Relaxed structures: La2Cr2C3

In La2Cr2C3, one Cr atom in 8 was replaced by Fe, Cu or Mo. All runs used one cell of 28 atoms, in which the atoms and the lattice relaxed.

La2Cr2C3 (C2/m), relaxed in r2SCAN+rVV10:
{"group": "C2/m", "cell": {"a": 10.308, "b": 3.572, "c": 5.891, "beta": 104.5}, "sites": [["C", "2a", 0, 0, 0], ["C", "4i", 0.1973, 0.5, 0.8042], ["Cr", "4i", 0.1607, 0, 0.9073], ["La", "4i", 0.097, 0.5, 0.3243]]}

Fe substituting for Cr in La2Cr2C3 (C2/m), 1 in 8, relaxed in r2SCAN:
28
Lattice="1.5027 3.5777 -5.7014 1.5027 -3.5777 -5.7014 -10.3324 0 -0.0353" pbc="T T T"
C -7.325 0 -11.431
Cr 1.21 0 -10.901
C -4.413 0 -10.369
La -1.678 0 -9.588
La -4.232 0 -7.569
La 1.017 -1.768 -7.538
La 1.017 1.768 -7.538
C -6.528 -1.775 -6.814
C -1.319 0 -6.837
C -6.528 1.775 -6.814
Cr -1.862 -1.781 -6.251
Cr -1.862 1.781 -6.251
Fe -7.052 0 -6.243
C -3.666 -1.744 -5.733
C 1.486 0 -5.684
C -3.666 1.744 -5.733
Cr -5.471 -1.735 -5.215
Cr -0.264 0 -5.179
Cr -5.471 1.735 -5.215
C -0.831 -1.796 -4.599
C -0.831 1.796 -4.599
C -6.097 0 -4.511
La -8.277 -1.765 -3.91
La -3.093 0 -3.884
La -8.277 1.765 -3.91
La -5.687 0 -1.86
C -2.851 0 -1.122
Cr -8.526 0 -0.538

Fe substituting for Cr in La2Cr2C3 (C2/m), 1 in 8, relaxed in PBEsol:
28
Lattice="1.4826 3.5513 -5.6348 1.4826 -3.5513 -5.6348 -10.2171 0 -0.0409" pbc="T T T"
C -7.247 0 -11.304
Cr 1.182 0 -10.764
C -4.35 0 -10.248
La -1.658 0 -9.474
La 0.995 -1.754 -7.457
La -4.19 0 -7.495
La 0.995 1.754 -7.457
C -6.463 -1.755 -6.756
C -1.292 0 -6.779
C -6.463 1.755 -6.756
Cr -1.836 -1.765 -6.19
Fe -6.974 0 -6.185
Cr -1.836 1.765 -6.19
C -3.627 -1.728 -5.671
C -3.627 1.728 -5.671
C 1.471 0 -5.613
Cr -5.419 -1.72 -5.147
Cr -0.274 0 -5.105
Cr -5.419 1.72 -5.147
C -0.829 -1.783 -4.527
C -6.053 0 -4.451
C -0.829 1.783 -4.527
La -8.188 -1.755 -3.86
La -8.188 1.755 -3.86
La -3.059 0 -3.829
La -5.625 0 -1.844
C -2.819 0 -1.126
Cr -8.421 0 -0.551

Fe substituting for Cr in La2Cr2C3 (C2/m), 1 in 8, relaxed in r2SCAN+rVV10:
28
Lattice="1.4915 3.5628 -5.6811 1.4915 -3.5628 -5.6811 -10.3025 0 -0.0476" pbc="T T T"
C -7.317 0 -11.403
Cr 1.192 0 -10.858
C -4.422 0 -10.336
La -1.68 0 -9.551
La -4.23 0 -7.561
La 1.002 -1.759 -7.52
La 1.002 1.759 -7.52
C -6.509 -1.766 -6.808
C -1.308 0 -6.826
C -6.509 1.766 -6.808
Cr -1.863 -1.772 -6.238
Fe -7.039 0 -6.237
Cr -1.863 1.772 -6.238
C -3.662 -1.736 -5.72
C 1.477 0 -5.66
C -3.662 1.736 -5.72
Cr -5.462 -1.727 -5.201
Cr -0.27 0 -5.155
Cr -5.462 1.727 -5.201
C -0.846 -1.789 -4.576
C -0.846 1.789 -4.576
C -6.094 0 -4.499
La -8.257 -1.761 -3.896
La -3.09 0 -3.865
La -8.257 1.761 -3.896
La -5.673 0 -1.867
C -2.833 0 -1.128
Cr -8.502 0 -0.555

Cu substituting for Cr in La2Cr2C3 (C2/m), 1 in 8, relaxed in r2SCAN:
28
Lattice="1.5153 3.6122 -5.6628 1.5153 -3.6122 -5.6628 -10.4036 0 -0.0316" pbc="T T T"
Cr 1.197 0 -10.817
C -4.49 0 -10.25
La -1.683 0 -9.517
La 1.011 -1.766 -7.466
La -4.312 0 -7.512
La 1.011 1.766 -7.466
C -6.455 -1.915 -6.841
C -1.336 0 -6.792
C -6.455 1.915 -6.841
Cu -7.083 0 -6.318
Cr -1.885 -1.791 -6.196
Cr -1.885 1.791 -6.196
C -3.688 -1.787 -5.675
C -3.688 1.787 -5.675
C 1.384 0 -5.553
Cr -5.495 -1.772 -5.174
Cr -5.495 1.772 -5.174
Cr -0.331 0 -5.111
C -0.832 -1.815 -4.56
C -0.832 1.815 -4.56
C -5.947 0 -4.515
La -8.318 -1.791 -3.907
La -3.151 0 -3.855
La -8.318 1.791 -3.907
La -5.722 0 -1.834
C -2.923 0 -1.082
Cr -8.589 0 -0.514
C -0.021 0 0.001

Cu substituting for Cr in La2Cr2C3 (C2/m), 1 in 8, relaxed in PBEsol:
28
Lattice="1.4938 3.5858 -5.6004 1.4938 -3.5858 -5.6004 -10.2745 0 -0.0363" pbc="T T T"
Cr 1.169 0 -10.692
C -4.415 0 -10.142
La -1.658 0 -9.413
La 0.99 -1.753 -7.393
La -4.263 0 -7.441
La 0.99 1.753 -7.393
C -6.384 -1.882 -6.777
C -6.384 1.882 -6.777
C -1.312 0 -6.736
Cu -7.001 0 -6.242
Cr -1.855 -1.774 -6.142
Cr -1.855 1.774 -6.142
C -3.644 -1.768 -5.619
C -3.644 1.768 -5.619
C 1.378 0 -5.491
Cr -5.439 -1.759 -5.109
Cr -5.439 1.759 -5.109
Cr -0.334 0 -5.046
C -0.826 -1.801 -4.493
C -0.826 1.801 -4.493
C -5.892 0 -4.448
La -8.219 -1.779 -3.862
La -8.219 1.779 -3.862
La -3.11 0 -3.804
La -5.655 0 -1.818
C -2.891 0 -1.088
Cr -8.478 0 -0.53
C -0.02 0 0

Cu substituting for Cr in La2Cr2C3 (C2/m), 1 in 8, relaxed in r2SCAN+rVV10:
28
Lattice="1.5041 3.5938 -5.6485 1.5041 -3.5938 -5.6485 -10.3707 0 -0.0435" pbc="T T T"
C 2.988 0 -11.292
Cr 1.182 0 -10.784
C -4.5 0 -10.228
La -1.687 0 -9.484
La 0.996 -1.758 -7.457
La -4.307 0 -7.507
La 0.996 1.758 -7.457
C -6.433 -1.903 -6.84
C -1.333 0 -6.781
C -6.433 1.903 -6.84
Cu -7.071 0 -6.317
Cr -1.884 -1.786 -6.19
Cr -1.884 1.786 -6.19
C -3.682 -1.778 -5.67
C -3.682 1.778 -5.67
C 1.373 0 -5.539
Cr -5.485 -1.763 -5.167
Cr -5.485 1.763 -5.167
Cr -0.338 0 -5.094
C -0.851 -1.808 -4.54
C -5.947 0 -4.505
C -0.851 1.808 -4.54
La -8.295 -1.782 -3.898
La -8.295 1.782 -3.898
La -3.14 0 -3.841
La -5.705 0 -1.845
C -2.884 0 -1.1
Cr -8.564 0 -0.531

Mo substituting for Cr in La2Cr2C3 (C2/m), 1 in 8, relaxed in r2SCAN:
28
Lattice="1.522 3.592 -5.7302 1.522 -3.592 -5.7302 -10.4488 0 -0.0313" pbc="T T T"
C 3.03 0 -11.455
Cr 1.222 0 -10.931
C -4.58 0 -10.324
La -1.65 0 -9.614
La 0.933 -1.822 -7.596
La -4.174 0 -7.598
La 0.933 1.822 -7.596
C -6.468 -1.897 -6.931
C -6.468 1.897 -6.931
C -1.403 0 -6.821
Mo -7.107 0 -6.357
Cr -1.893 -1.813 -6.252
Cr -1.893 1.813 -6.252
C -3.693 -1.824 -5.733
C 1.45 0 -5.727
C -3.693 1.824 -5.733
Cr -5.494 -1.827 -5.211
Cr -0.341 0 -5.199
Cr -5.494 1.827 -5.211
C -0.837 -1.807 -4.617
C -5.939 0 -4.644
C -0.837 1.807 -4.617
La -8.44 -1.811 -3.901
La -3.201 0 -3.894
La -8.44 1.811 -3.901
La -5.745 0 -1.871
C -2.842 0 -1.132
Cr -8.635 0 -0.533

Mo substituting for Cr in La2Cr2C3 (C2/m), 1 in 8, relaxed in PBEsol:
28
Lattice="1.5034 3.5626 -5.6696 1.5034 -3.5626 -5.6696 -10.3316 0 -0.0337" pbc="T T T"
C 2.99 0 -11.335
Cr 1.199 0 -10.803
C -4.553 0 -10.192
La -1.63 0 -9.502
La 0.917 -1.808 -7.522
La -4.136 0 -7.521
La 0.917 1.808 -7.522
C -6.384 -1.88 -6.879
C -6.384 1.88 -6.879
C -1.394 0 -6.766
Mo -7.019 0 -6.297
Cr -1.866 -1.802 -6.197
Cr -1.866 1.802 -6.197
C -3.652 -1.813 -5.673
C 1.427 0 -5.668
C -3.652 1.813 -5.673
Cr -5.442 -1.819 -5.147
Cr -0.35 0 -5.137
Cr -5.442 1.819 -5.147
C -5.865 0 -4.587
C -0.835 -1.792 -4.55
C -0.835 1.792 -4.55
La -8.344 -1.796 -3.859
La -3.16 0 -3.851
La -8.344 1.796 -3.859
La -5.681 0 -1.862
C -2.796 0 -1.143
Cr -8.535 0 -0.542

Mo substituting for Cr in La2Cr2C3 (C2/m), 1 in 8, relaxed in r2SCAN+rVV10:
28
Lattice="1.5081 3.5794 -5.7096 1.5081 -3.5794 -5.7096 -10.416 0 -0.0477" pbc="T T T"
C 3.002 0 -11.412
Cr 1.199 0 -10.887
C -4.592 0 -10.293
La -1.657 0 -9.58
La 0.915 -1.815 -7.576
La -4.174 0 -7.589
La 0.915 1.815 -7.576
C -6.447 -1.89 -6.926
C -6.447 1.89 -6.926
C -1.397 0 -6.811
Mo -7.093 0 -6.353
Cr -1.895 -1.807 -6.241
Cr -1.895 1.807 -6.241
C -3.69 -1.816 -5.721
C 1.435 0 -5.707
C -3.69 1.816 -5.721
Cr -5.487 -1.821 -5.199
Cr -0.351 0 -5.178
Cr -5.487 1.821 -5.199
C -0.852 -1.8 -4.596
C -5.941 0 -4.629
C -0.852 1.8 -4.596
La -8.416 -1.802 -3.895
La -3.195 0 -3.879
La -8.416 1.802 -3.895
La -5.73 0 -1.881
C -2.824 0 -1.139
Cr -8.607 0 -0.551
